Relaxed structures from a DFT study of Sn on Ru's site at the prismatic ⟨a⟩ edge dislocation in Ru (P63/mmc)

They can include metastable forms and reference structures, such as a clean host or a free molecule. Learned potentials proposed many of the starting structures, and made any amorphous part.

The defect in the dipole's cell (Ru647Sn), relaxed in PBEsol with the first 420 atoms held:
648
Lattice="36.5623 0 0 1.2785 27.9945 0 0 0 8.4954" pbc="T T T"
Ru 24.765 1.202 0.001
Ru 27.54 1.221 0.001
Ru 21.99 1.262 0.001
Ru 30.333 1.317 0.001
Ru 19.19 1.385 0.001
Ru 33.139 1.44 0.001
Ru 16.396 1.511 0.001
Ru 13.59 1.647 0.001
Ru 35.95 1.571 0.001
Ru 2.203 1.706 0.001
Ru 5.069 1.844 0.001
Ru 10.767 1.772 0.001
Ru 7.897 1.909 0.001
Ru 26.142 3.534 0.001
Ru 20.654 3.629 0.001
Ru 23.401 3.554 0.001
Ru 28.887 3.576 0.001
Ru 17.89 3.741 0.001
Ru 31.65 3.666 0.001
Ru 34.426 3.784 0.001
Ru 0.657 3.914 0.001
Ru 15.121 3.865 0.001
Ru 12.313 3.998 0.001
Ru 3.474 4.056 0.001
Ru 9.509 4.143 0.001
Ru 6.395 4.243 0.001
Ru 22.066 5.915 0.001
Ru 24.777 5.869 0.001
Ru 27.488 5.876 0.001
Ru 30.207 5.932 0.001
Ru 19.352 6 0.001
Ru 32.933 6.026 0.001
Ru 16.627 6.112 0.001
Ru 35.669 6.143 0.001
Ru 13.882 6.231 0.001
Ru 1.887 6.271 0.001
Ru 4.671 6.44 0
Ru 8.126 6.424 0.002
Ru 11.076 6.373 0.001
Ru 20.774 8.295 0.001
Ru 18.115 8.397 0.001
Ru 34.137 8.417 0.001
Ru 15.479 8.521 0.001
Ru 36.764 8.554 0.001
Ru 2.775 8.739 0.001
Ru 12.884 8.674 0.001
Ru 5.314 8.927 0
Ru 10.343 8.872 0.001
Ru 7.816 8.973 0
Ru 16.89 10.828 0.001
Ru 1.378 11.002 0.001
Ru 14.286 10.968 0.001
Ru 11.699 11.111 0
Ru 3.963 11.15 0
Ru 9.12 11.232 0
Ru 6.54 11.268 0
Ru 15.657 13.281 0.001
Ru 2.6 13.446 0.001
Ru 13.059 13.422 0.001
Ru 10.453 13.534 0
Ru 5.211 13.555 0
Ru 7.834 13.588 0
Ru 14.404 15.726 0.001
Ru 3.868 15.844 0.001
Ru 11.784 15.834 0.001
Ru 6.508 15.903 0
Ru 9.151 15.898 0
Ru 15.769 18.034 0.001
Ru 2.503 18.141 0.001
Ru 13.133 18.141 0.001
Ru 5.159 18.216 0.001
Ru 7.822 18.243 0
Ru 10.483 18.217 0.001
Ru 17.189 20.329 0.001
Ru 1.092 20.422 0.001
Ru 14.523 20.439 0.001
Ru 3.776 20.514 0.001
Ru 11.845 20.524 0.001
Ru 6.469 20.566 0.001
Ru 9.158 20.57 0.001
Ru 15.982 22.708 0.001
Ru 2.343 22.786 0.001
Ru 13.249 22.813 0.001
Ru 5.077 22.868 0.001
Ru 7.804 22.904 0.001
Ru 10.526 22.884 0.001
Ru 20.261 24.809 0.001
Ru 17.467 24.945 0.001
Ru 34.643 24.894 0.001
Ru 37.432 25.022 0.001
Ru 3.651 25.136 0.001
Ru 14.694 25.067 0.001
Ru 6.417 25.216 0.001
Ru 9.171 25.229 0.001
Ru 11.925 25.176 0.001
Ru 21.782 27.03 0.001
Ru 30.282 26.962 0.001
Ru 33.114 27.098 0.001
Ru 18.981 27.157 0.001
Ru 35.924 27.229 0.001
Ru 16.175 27.292 0.001
Ru 2.173 27.36 0.001
Ru 13.38 27.418 0.001
Ru 4.981 27.483 0.001
Ru 10.567 27.534 0.001
Ru 7.786 27.562 0.001
Ru 26.152 0.435 2.125
Ru 23.372 0.461 2.125
Ru 28.958 0.516 2.125
Ru 20.559 0.578 2.125
Ru 31.766 0.639 2.125
Ru 17.763 0.703 2.125
Ru 14.957 0.839 2.125
Ru 34.579 0.771 2.125
Ru 0.827 0.902 2.125
Ru 3.659 1.037 2.125
Ru 12.157 0.965 2.125
Ru 6.496 1.134 2.125
Ru 9.307 1.102 2.125
Ru 22.014 2.82 2.125
Ru 24.768 2.768 2.125
Ru 27.522 2.782 2.125
Ru 19.245 2.928 2.125
Ru 30.288 2.863 2.125
Ru 16.472 3.05 2.125
Ru 33.07 2.978 2.125
Ru 35.86 3.106 2.125
Ru 2.108 3.243 2.125
Ru 13.678 3.187 2.125
Ru 10.872 3.315 2.124
Ru 4.968 3.399 2.125
Ru 7.934 3.515 2.124
Ru 23.413 5.112 2.125
Ru 26.134 5.093 2.125
Ru 28.861 5.13 2.125
Ru 20.689 5.183 2.125
Ru 31.595 5.213 2.125
Ru 17.957 5.288 2.125
Ru 34.339 5.323 2.125
Ru 0.541 5.446 2.125
Ru 15.217 5.404 2.125
Ru 12.43 5.527 2.125
Ru 3.346 5.568 2.125
Ru 6.318 5.638 2.125
Ru 9.603 5.611 2.124
Ru 19.414 7.556 2.125
Ru 16.748 7.666 2.125
Ru 35.508 7.695 2.125
Ru 1.57 7.84 2.125
Ru 14.112 7.795 2.125
Ru 4.108 8.04 2.125
Ru 6.596 8.019 2.122
Ru 11.534 7.96 2.124
Ru 9.025 8.075 2.125
Ru 18.169 9.961 2.125
Ru 15.552 10.085 2.125
Ru 36.681 10.11 2.125
Ru 12.957 10.219 2.124
Ru 2.706 10.267 2.124
Ru 5.28 10.43 2.124
Ru 10.38 10.374 2.124
Ru 7.823 10.495 2.124
Ru 16.926 12.399 2.125
Ru 14.328 12.541 2.125
Ru 1.331 12.571 2.125
Ru 3.927 12.704 2.124
Ru 11.735 12.678 2.124
Ru 6.529 12.803 2.124
Ru 9.135 12.777 2.124
Ru 15.679 14.852 2.125
Ru 2.579 14.997 2.124
Ru 13.073 14.981 2.124
Ru 5.198 15.096 2.124
Ru 7.83 15.126 2.124
Ru 10.457 15.081 2.124
Ru 14.427 17.294 2.125
Ru 3.847 17.399 2.124
Ru 11.796 17.395 2.124
Ru 6.497 17.454 2.124
Ru 9.149 17.451 2.124
Ru 15.822 19.598 2.125
Ru 2.46 19.695 2.125
Ru 13.163 19.7 2.124
Ru 5.136 19.769 2.124
Ru 7.815 19.795 2.124
Ru 10.493 19.772 2.124
Ru 17.312 21.883 2.125
Ru 1.005 21.973 2.125
Ru 14.585 21.995 2.125
Ru 3.73 22.066 2.125
Ru 6.45 22.121 2.124
Ru 9.16 22.127 2.124
Ru 11.872 22.081 2.124
Ru 18.818 24.131 2.125
Ru 36.076 24.216 2.125
Ru 2.289 24.333 2.125
Ru 16.049 24.255 2.125
Ru 5.052 24.422 2.124
Ru 10.537 24.442 2.125
Ru 13.284 24.367 2.125
Ru 7.796 24.463 2.124
Ru 20.35 26.348 2.125
Ru 34.553 26.429 2.125
Ru 17.544 26.485 2.125
Ru 14.748 26.611 2.125
Ru 37.363 26.559 2.125
Ru 3.606 26.682 2.125
Ru 11.949 26.733 2.125
Ru 6.4 26.777 2.125
Ru 9.174 26.795 2.124
Ru 24.765 1.202 4.249
Ru 27.54 1.221 4.249
Ru 21.99 1.262 4.249
Ru 30.333 1.317 4.249
Ru 19.19 1.385 4.249
Ru 33.139 1.44 4.249
Ru 16.396 1.511 4.249
Ru 13.59 1.647 4.249
Ru 35.95 1.571 4.249
Ru 2.203 1.706 4.249
Ru 5.069 1.844 4.248
Ru 10.767 1.772 4.249
Ru 7.897 1.909 4.248
Ru 26.142 3.534 4.249
Ru 20.654 3.629 4.249
Ru 23.401 3.554 4.249
Ru 28.887 3.576 4.249
Ru 17.89 3.741 4.249
Ru 31.65 3.666 4.249
Ru 34.426 3.784 4.249
Ru 0.657 3.914 4.249
Ru 15.121 3.864 4.249
Ru 12.313 3.998 4.249
Ru 3.474 4.056 4.248
Ru 9.509 4.143 4.249
Ru 6.395 4.243 4.249
Ru 22.066 5.915 4.249
Ru 24.777 5.869 4.249
Ru 27.488 5.876 4.249
Ru 30.207 5.932 4.249
Ru 19.352 6 4.249
Ru 32.933 6.026 4.249
Ru 16.627 6.112 4.249
Ru 35.669 6.143 4.249
Ru 13.882 6.231 4.248
Ru 1.887 6.271 4.248
Ru 4.671 6.439 4.248
Ru 8.126 6.424 4.25
Ru 11.076 6.373 4.249
Ru 20.774 8.295 4.249
Ru 18.115 8.397 4.249
Ru 34.137 8.417 4.249
Ru 15.479 8.521 4.249
Ru 36.764 8.554 4.249
Ru 2.775 8.739 4.248
Ru 12.884 8.674 4.248
Ru 5.314 8.927 4.248
Ru 10.343 8.872 4.249
Ru 7.816 8.973 4.247
Ru 16.89 10.828 4.249
Ru 1.378 11.002 4.248
Ru 14.286 10.968 4.249
Ru 11.699 11.111 4.248
Ru 3.963 11.15 4.248
Ru 9.12 11.232 4.248
Ru 6.54 11.268 4.248
Ru 15.657 13.281 4.249
Ru 2.6 13.446 4.248
Ru 13.059 13.422 4.248
Ru 10.453 13.534 4.248
Ru 5.211 13.555 4.248
Ru 7.834 13.588 4.248
Ru 14.404 15.726 4.248
Ru 3.868 15.844 4.248
Ru 11.784 15.834 4.248
Ru 6.508 15.903 4.248
Ru 9.151 15.898 4.248
Ru 15.769 18.034 4.249
Ru 2.503 18.141 4.248
Ru 13.133 18.141 4.248
Ru 5.159 18.216 4.248
Ru 7.822 18.243 4.248
Ru 10.483 18.217 4.248
Ru 17.189 20.329 4.249
Ru 1.092 20.422 4.249
Ru 14.523 20.439 4.248
Ru 3.776 20.514 4.248
Ru 11.845 20.524 4.248
Ru 6.469 20.566 4.248
Ru 9.158 20.57 4.248
Ru 15.982 22.708 4.249
Ru 2.343 22.786 4.249
Ru 13.249 22.813 4.248
Ru 5.077 22.868 4.248
Ru 7.804 22.904 4.248
Ru 10.526 22.884 4.248
Ru 20.261 24.809 4.249
Ru 17.467 24.945 4.249
Ru 34.643 24.894 4.249
Ru 37.432 25.022 4.249
Ru 3.651 25.136 4.249
Ru 14.694 25.067 4.249
Ru 6.417 25.216 4.248
Ru 9.171 25.229 4.248
Ru 11.925 25.176 4.248
Ru 21.782 27.03 4.249
Ru 30.282 26.962 4.249
Ru 33.114 27.098 4.249
Ru 18.981 27.157 4.249
Ru 35.924 27.229 4.249
Ru 16.175 27.292 4.249
Ru 2.173 27.36 4.249
Ru 13.38 27.418 4.249
Ru 4.981 27.483 4.249
Ru 10.567 27.534 4.248
Ru 7.786 27.562 4.248
Ru 26.152 0.435 6.373
Ru 23.372 0.461 6.373
Ru 28.958 0.516 6.373
Ru 20.559 0.578 6.373
Ru 31.766 0.639 6.373
Ru 17.763 0.703 6.373
Ru 14.957 0.839 6.372
Ru 34.579 0.771 6.373
Ru 0.827 0.902 6.372
Ru 3.659 1.037 6.372
Ru 12.157 0.965 6.373
Ru 6.496 1.134 6.372
Ru 9.307 1.102 6.372
Ru 22.014 2.82 6.373
Ru 24.768 2.768 6.373
Ru 27.522 2.782 6.373
Ru 19.245 2.928 6.373
Ru 30.288 2.863 6.373
Ru 16.472 3.05 6.373
Ru 33.07 2.978 6.373
Ru 35.86 3.106 6.372
Ru 2.108 3.243 6.372
Ru 13.678 3.187 6.373
Ru 10.872 3.315 6.372
Ru 4.968 3.399 6.372
Ru 7.934 3.515 6.372
Ru 23.413 5.112 6.373
Ru 26.134 5.093 6.373
Ru 28.861 5.13 6.373
Ru 20.689 5.183 6.373
Ru 31.595 5.213 6.373
Ru 17.957 5.288 6.373
Ru 34.339 5.323 6.372
Ru 0.541 5.446 6.372
Ru 15.217 5.404 6.373
Ru 12.43 5.527 6.373
Ru 3.346 5.568 6.373
Ru 6.318 5.638 6.373
Ru 9.602 5.611 6.372
Ru 19.414 7.556 6.373
Ru 16.748 7.666 6.373
Ru 35.508 7.695 6.373
Ru 1.57 7.84 6.373
Ru 14.112 7.795 6.372
Ru 4.108 8.04 6.372
Ru 6.596 8.019 6.37
Ru 11.534 7.96 6.372
Ru 9.025 8.075 6.372
Ru 18.169 9.961 6.373
Ru 15.552 10.085 6.372
Ru 36.681 10.11 6.372
Ru 12.957 10.219 6.372
Ru 2.706 10.267 6.372
Ru 5.28 10.43 6.371
Ru 10.38 10.374 6.372
Ru 7.823 10.495 6.371
Ru 16.926 12.399 6.372
Ru 14.328 12.541 6.372
Ru 1.331 12.571 6.372
Ru 3.927 12.704 6.372
Ru 11.735 12.678 6.372
Ru 6.529 12.803 6.371
Ru 9.135 12.777 6.371
Ru 15.679 14.852 6.372
Ru 2.579 14.997 6.372
Ru 13.073 14.981 6.372
Ru 5.198 15.096 6.371
Ru 7.83 15.126 6.372
Ru 10.457 15.081 6.371
Ru 14.427 17.294 6.372
Ru 3.847 17.399 6.372
Ru 11.796 17.395 6.372
Ru 6.497 17.454 6.372
Ru 9.149 17.451 6.372
Ru 15.822 19.598 6.372
Ru 2.46 19.695 6.372
Ru 13.163 19.7 6.372
Ru 5.136 19.769 6.372
Ru 7.815 19.795 6.372
Ru 10.493 19.772 6.372
Ru 17.312 21.883 6.372
Ru 1.005 21.973 6.372
Ru 14.585 21.995 6.372
Ru 3.73 22.066 6.372
Ru 6.45 22.121 6.372
Ru 9.16 22.127 6.372
Ru 11.872 22.081 6.372
Ru 18.818 24.131 6.372
Ru 36.076 24.216 6.373
Ru 2.289 24.333 6.372
Ru 16.049 24.255 6.372
Ru 5.052 24.422 6.372
Ru 10.537 24.442 6.372
Ru 13.284 24.367 6.372
Ru 7.796 24.463 6.372
Ru 20.35 26.348 6.372
Ru 34.553 26.429 6.373
Ru 17.544 26.485 6.372
Ru 14.748 26.611 6.372
Ru 37.363 26.559 6.372
Ru 3.606 26.682 6.372
Ru 11.949 26.733 6.372
Ru 6.4 26.777 6.372
Ru 9.174 26.795 6.372
Ru 23.443 8.222 0.001
Ru 26.122 8.197 0.001
Ru 28.802 8.224 0.001
Ru 31.478 8.302 0.001
Ru 24.784 10.536 0.002
Ru 27.44 10.535 0.002
Ru 22.141 10.599 0.001
Ru 30.093 10.59 0.002
Ru 19.508 10.701 0.001
Ru 32.726 10.704 0.001
Ru 35.344 10.842 0.001
Ru 23.476 12.914 0.001
Ru 20.863 13.015 0.002
Ru 31.359 13.002 0.002
Ru 18.256 13.143 0.001
Ru 33.965 13.14 0.002
Ru 36.563 13.296 0.001
Ru 22.2 15.316 0
Ru 32.606 15.427 0.001
Ru 19.609 15.454 0.001
Ru 17.01 15.596 0.001
Ru 35.2 15.59 0.001
Ru 1.246 15.731 0.001
Ru 23.551 17.623 0.002
Ru 31.239 17.734 0.002
Ru 20.976 17.777 0.001
Ru 18.385 17.91 0.002
Ru 33.822 17.891 0.001
Ru 36.431 18.024 0.001
Ru 24.909 19.936 0.024
Ru 22.401 20.036 -0.001
Ru 29.836 19.971 0.012
Ru 19.823 20.201 0.002
Ru 32.372 20.162 0
Ru 34.995 20.305 0.001
Ru 24.323 22.396 0.002
Ru 27.631 22.362 0.012
Ru 30.601 22.44 0.001
Ru 21.505 22.469 0
Ru 18.72 22.592 0.001
Ru 33.403 22.555 0.001
Ru 36.164 22.677 0.001
Ru 26.005 24.479 0
Ru 28.975 24.603 0.002
Ru 23.059 24.686 0
Ru 31.836 24.759 0.001
Ru 24.632 26.894 0.001
Ru 27.443 26.863 0.001
Ru 24.779 7.425 2.125
Ru 27.47 7.429 2.125
Ru 22.09 7.469 2.125
Ru 30.162 7.483 2.125
Ru 32.848 7.574 2.125
Ru 26.112 9.744 2.125
Ru 23.45 9.775 2.125
Ru 28.781 9.772 2.125
Ru 20.803 9.854 2.125
Ru 31.436 9.854 2.125
Ru 34.07 9.974 2.125
Ru 24.789 12.093 2.126
Ru 27.43 12.086 2.125
Ru 30.065 12.149 2.125
Ru 22.15 12.158 2.125
Ru 19.533 12.269 2.125
Ru 32.692 12.263 2.125
Ru 35.298 12.409 2.125
Ru 26.068 14.347 2.126
Ru 28.756 14.384 2.126
Ru 23.483 14.469 2.126
Ru 20.873 14.572 2.125
Ru 31.334 14.563 2.126
Ru 18.279 14.714 2.125
Ru 33.94 14.701 2.125
Ru 36.534 14.859 2.125
Sn 27.403 16.681 2.126
Ru 24.785 16.764 2.125
Ru 22.243 16.887 2.125
Ru 30.009 16.858 2.126
Ru 19.65 17.028 2.125
Ru 32.556 17.001 2.125
Ru 17.045 17.166 2.125
Ru 35.158 17.157 2.125
Ru 1.214 17.294 2.125
Ru 23.594 19.118 2.125
Ru 26.151 19.101 2.127
Ru 28.597 19.153 2.125
Ru 21.056 19.326 2.125
Ru 31.166 19.256 2.125
Ru 33.736 19.45 2.125
Ru 18.459 19.473 2.125
Ru 36.363 19.582 2.125
Ru 22.859 21.623 2.125
Ru 25.785 21.604 2.12
Ru 29.296 21.574 2.125
Ru 32.062 21.733 2.125
Ru 20.052 21.766 2.125
Ru 34.836 21.857 2.125
Ru 27.55 23.761 2.125
Ru 24.413 23.871 2.125
Ru 21.626 23.997 2.125
Ru 30.472 23.957 2.126
Ru 33.285 24.086 2.125
Ru 26.044 26.087 2.125
Ru 23.168 26.228 2.125
Ru 28.869 26.157 2.125
Ru 31.742 26.298 2.125
Ru 23.443 8.222 4.249
Ru 26.122 8.197 4.25
Ru 28.802 8.224 4.25
Ru 31.479 8.302 4.249
Ru 24.784 10.536 4.248
Ru 27.44 10.535 4.248
Ru 22.141 10.6 4.249
Ru 30.093 10.59 4.248
Ru 19.508 10.701 4.249
Ru 32.726 10.704 4.249
Ru 35.343 10.842 4.248
Ru 23.476 12.914 4.249
Ru 20.863 13.015 4.248
Ru 31.359 13.002 4.249
Ru 18.256 13.143 4.249
Ru 33.965 13.14 4.248
Ru 36.563 13.296 4.248
Ru 32.606 15.427 4.25
Ru 19.609 15.454 4.249
Ru 17.01 15.596 4.248
Ru 35.2 15.59 4.249
Ru 1.246 15.731 4.248
Ru 23.551 17.623 4.248
Ru 31.239 17.734 4.25
Ru 20.976 17.777 4.249
Ru 18.385 17.909 4.249
Ru 33.822 17.891 4.249
Ru 36.431 18.024 4.248
Ru 24.909 19.937 4.226
Ru 29.836 19.971 4.238
Ru 19.823 20.201 4.248
Ru 32.372 20.162 4.25
Ru 34.995 20.305 4.249
Ru 24.325 22.396 4.249
Ru 27.63 22.361 4.238
Ru 30.601 22.44 4.249
Ru 21.506 22.469 4.249
Ru 18.72 22.591 4.249
Ru 33.403 22.555 4.25
Ru 36.163 22.677 4.249
Ru 28.975 24.603 4.249
Ru 31.836 24.759 4.25
Ru 24.632 26.894 4.249
Ru 27.443 26.863 4.249
Ru 26.101 12.855 4.255
Ru 28.743 12.887 4.255
Ru 24.806 15.221 4.255
Ru 27.403 15.152 4.32
Ru 22.2 15.317 4.251
Ru 30.004 15.297 4.252
Ru 26.104 17.528 4.307
Ru 28.667 17.601 4.307
Ru 22.401 20.036 4.252
Ru 27.344 19.995 4.327
Ru 26.005 24.48 4.251
Ru 23.06 24.686 4.251
Ru 24.778 7.424 6.373
Ru 27.47 7.429 6.373
Ru 22.091 7.47 6.373
Ru 30.163 7.482 6.373
Ru 32.847 7.574 6.373
Ru 26.114 9.749 6.373
Ru 23.451 9.775 6.373
Ru 28.78 9.776 6.373
Ru 20.802 9.854 6.373
Ru 31.436 9.854 6.373
Ru 34.07 9.973 6.373
Ru 24.78 12.087 6.373
Ru 27.43 12.083 6.373
Ru 30.074 12.143 6.373
Ru 22.15 12.16 6.373
Ru 19.532 12.268 6.373
Ru 32.693 12.266 6.373
Ru 35.3 12.408 6.373
Ru 26.082 14.387 6.373
Ru 28.747 14.423 6.373
Ru 23.482 14.461 6.373
Ru 20.874 14.572 6.373
Ru 31.336 14.554 6.373
Ru 18.278 14.714 6.373
Ru 33.938 14.701 6.373
Ru 36.536 14.859 6.373
Ru 27.398 16.731 6.373
Ru 24.8 16.756 6.373
Ru 29.99 16.843 6.374
Ru 22.232 16.885 6.373
Ru 19.647 17.027 6.373
Ru 32.566 16.997 6.373
Ru 17.045 17.167 6.373
Ru 35.159 17.157 6.373
Ru 1.214 17.294 6.372
Ru 26.103 19.038 6.373
Ru 23.59 19.124 6.373
Ru 28.639 19.084 6.374
Ru 21.05 19.32 6.373
Ru 31.171 19.258 6.373
Ru 33.739 19.446 6.373
Ru 18.457 19.473 6.373
Ru 36.365 19.581 6.373
Ru 22.862 21.623 6.372
Ru 25.799 21.579 6.374
Ru 29.274 21.563 6.374
Ru 32.055 21.729 6.373
Ru 20.054 21.765 6.373
Ru 34.835 21.857 6.373
Ru 27.551 23.749 6.372
Ru 24.422 23.859 6.372
Ru 30.468 23.948 6.373
Ru 21.624 23.998 6.372
Ru 33.285 24.087 6.373
Ru 26.043 26.085 6.373
Ru 23.17 26.227 6.373
Ru 28.87 26.154 6.373
Ru 31.739 26.295 6.373
Ru 27.403 15.152 8.426
Ru 26.104 17.527 8.441
Ru 28.667 17.602 8.439
Ru 27.343 19.995 8.422
Ru 26.101 12.855 8.492
Ru 28.743 12.887 8.492
Ru 24.805 15.22 8.493
Ru 30.004 15.297 8.494
